Relaxed structures from a DFT study of B on Si's site next to C on O's site in SiO2 (P3221)

They can include metastable forms, forms that only their symmetry keeps from distorting, and reference structures, such as a clean host or a free molecule. Many lattices were held, and may come from another functional. Learned potentials proposed many of the starting structures, and made any amorphous part.

A supercell with the defect (1 B, 1 C, 95 O and 47 Si atoms, net moment 1 μB), relaxed in HSE06:
144
Lattice="-12.2981 4.2602 0 -2.4596 -12.7805 0 7.3788 4.2602 10.8321" pbc="T T T"
Si -8.561 -6.288 0.022
Si -6.051 -2.065 0.006
B -13.427 -6.195 0.534
O -9.547 -1.805 0.634
O -7.118 2.646 0.636
O -4.573 -10.324 0.65
O -7.106 -6.048 0.668
O -2.188 -5.964 0.717
O -4.649 -1.683 0.7
O -11.992 2.54 0.663
O -12.105 -6.158 0.814
O -4.64 -6.873 1.081
O -7.091 -2.562 1.134
O -12.025 -2.514 1.149
O -2.167 -2.435 1.108
O -9.538 1.792 1.131
O -4.652 1.829 1.116
O -9.585 -6.765 1.172
O -2.042 -10.827 1.464
Si -6.054 -6.563 1.778
Si -1.163 -6.515 1.829
Si -8.533 -2.292 1.79
Si -3.598 -2.216 1.8
Si -10.982 2.01 1.805
Si -6.109 2.077 1.767
Si -3.604 -10.715 1.877
Si -11.001 -6.589 1.91
O -1.701 -7.905 2.448
O -4.073 -3.629 2.408
O -11.503 0.61 2.413
O -6.648 0.684 2.374
O -6.582 -7.916 2.472
O -9.073 -3.651 2.464
O -1.622 0.653 2.481
O -11.424 -7.978 2.595
O -5.903 -5.432 2.915
O -8.435 -1.15 2.923
O -3.667 -9.573 3.016
O -10.924 -5.435 3.027
O -1.072 -5.412 2.994
O 1.403 -1.173 3.003
O -3.504 -1.12 2.977
O -6.021 3.145 2.972
Si -7.543 -8.503 3.625
Si -2.624 -8.508 3.634
Si -10.019 -4.252 3.625
Si -5.007 -4.265 3.559
Si -0.151 -4.237 3.583
Si -7.507 0 3.559
Si -2.586 0.033 3.618
Si -9.957 4.191 3.71
O -8.474 -7.335 4.233
O -11.017 -3.119 4.194
O -5.972 -3.128 4.161
O -1.105 -3.077 4.161
O -3.544 1.172 4.231
O -3.494 -7.343 4.311
O -8.46 1.081 4.276
O 1.399 1.065 4.354
O -1.669 -9.191 4.736
O -6.514 -0.623 4.671
O -9.085 -4.838 4.806
O -4.092 -4.843 4.756
O 0.756 -4.847 4.769
O -1.664 -0.581 4.79
O -4.191 3.647 4.813
O -9.042 3.552 4.873
Si -6.053 -2.02 5.329
Si 1.252 -6.26 5.359
Si -8.55 -6.233 5.412
Si -3.596 -6.209 5.448
Si -1.145 -1.994 5.357
Si -3.625 2.265 5.416
Si -8.525 2.154 5.479
Si 1.306 2.243 5.451
O -9.555 -1.814 5.91
O -7.087 -6.006 6.039
O -4.619 -1.811 6.031
O 0.335 -1.811 5.955
O -2.16 2.51 6.036
O -2.158 -5.961 6.123
O -7.076 2.334 6.148
O 2.754 2.51 6.1
O -7.109 -2.531 6.432
O -2.128 -2.509 6.523
O -4.627 -6.701 6.585
O 0.291 -6.749 6.559
O 2.749 -2.599 6.623
O -4.581 1.717 6.592
O 0.291 1.81 6.628
O -7.078 6.023 6.573
Si -8.559 -2.279 7.082
Si -6.09 -6.478 7.215
Si -1.147 -6.52 7.247
Si -3.581 -2.281 7.173
Si 1.272 -2.285 7.176
Si -1.183 2.046 7.231
Si 3.773 1.994 7.24
Si -6.022 1.902 7.29
O -4.031 -3.684 7.831
O -9.079 -3.628 7.792
O -1.668 -7.917 7.854
O 0.711 -3.627 7.853
O 3.282 0.6 7.87
O -1.676 0.669 7.9
O -4.126 4.919 7.875
O -6.42 0.511 7.992
O 3.791 -5.337 8.148
O -6.043 -5.326 8.345
O -3.51 -1.153 8.323
O 1.296 -1.095 8.263
O -5.959 3.089 8.385
O 3.857 3.107 8.406
O -1.168 3.202 8.36
O -1.049 -5.458 8.455
Si -5.106 -4.157 8.94
Si 2.34 -8.507 8.995
Si -7.333 -0.372 9.009
Si 2.372 -0.135 8.978
Si -2.611 -0.017 9.019
Si -5.044 4.25 9.022
Si -0.16 4.271 9.019
Si -0.139 -4.276 9.054
O -6.088 -2.882 9.184
O 1.412 -7.382 9.677
O -1.102 -3.177 9.725
O -3.579 1.084 9.689
O -5.975 5.384 9.686
O -1.014 5.474 9.677
O 1.563 0.969 9.82
C -6.424 -1.735 9.875
O 3.335 -1.062 9.877
O 4.262 -3.61 10.048
O 0.761 3.514 10.107
O 5.789 3.664 10.116
O 0.881 -4.854 10.165
O -4.286 -4.794 10.194
O -1.684 -0.658 10.174
O -4.1 3.619 10.17
Si 1.342 -6.251 10.826
Si 3.864 -2.251 10.817
Si -3.625 2.229 10.826
Si 6.253 2.285 10.804
Si -1.186 6.62 10.806
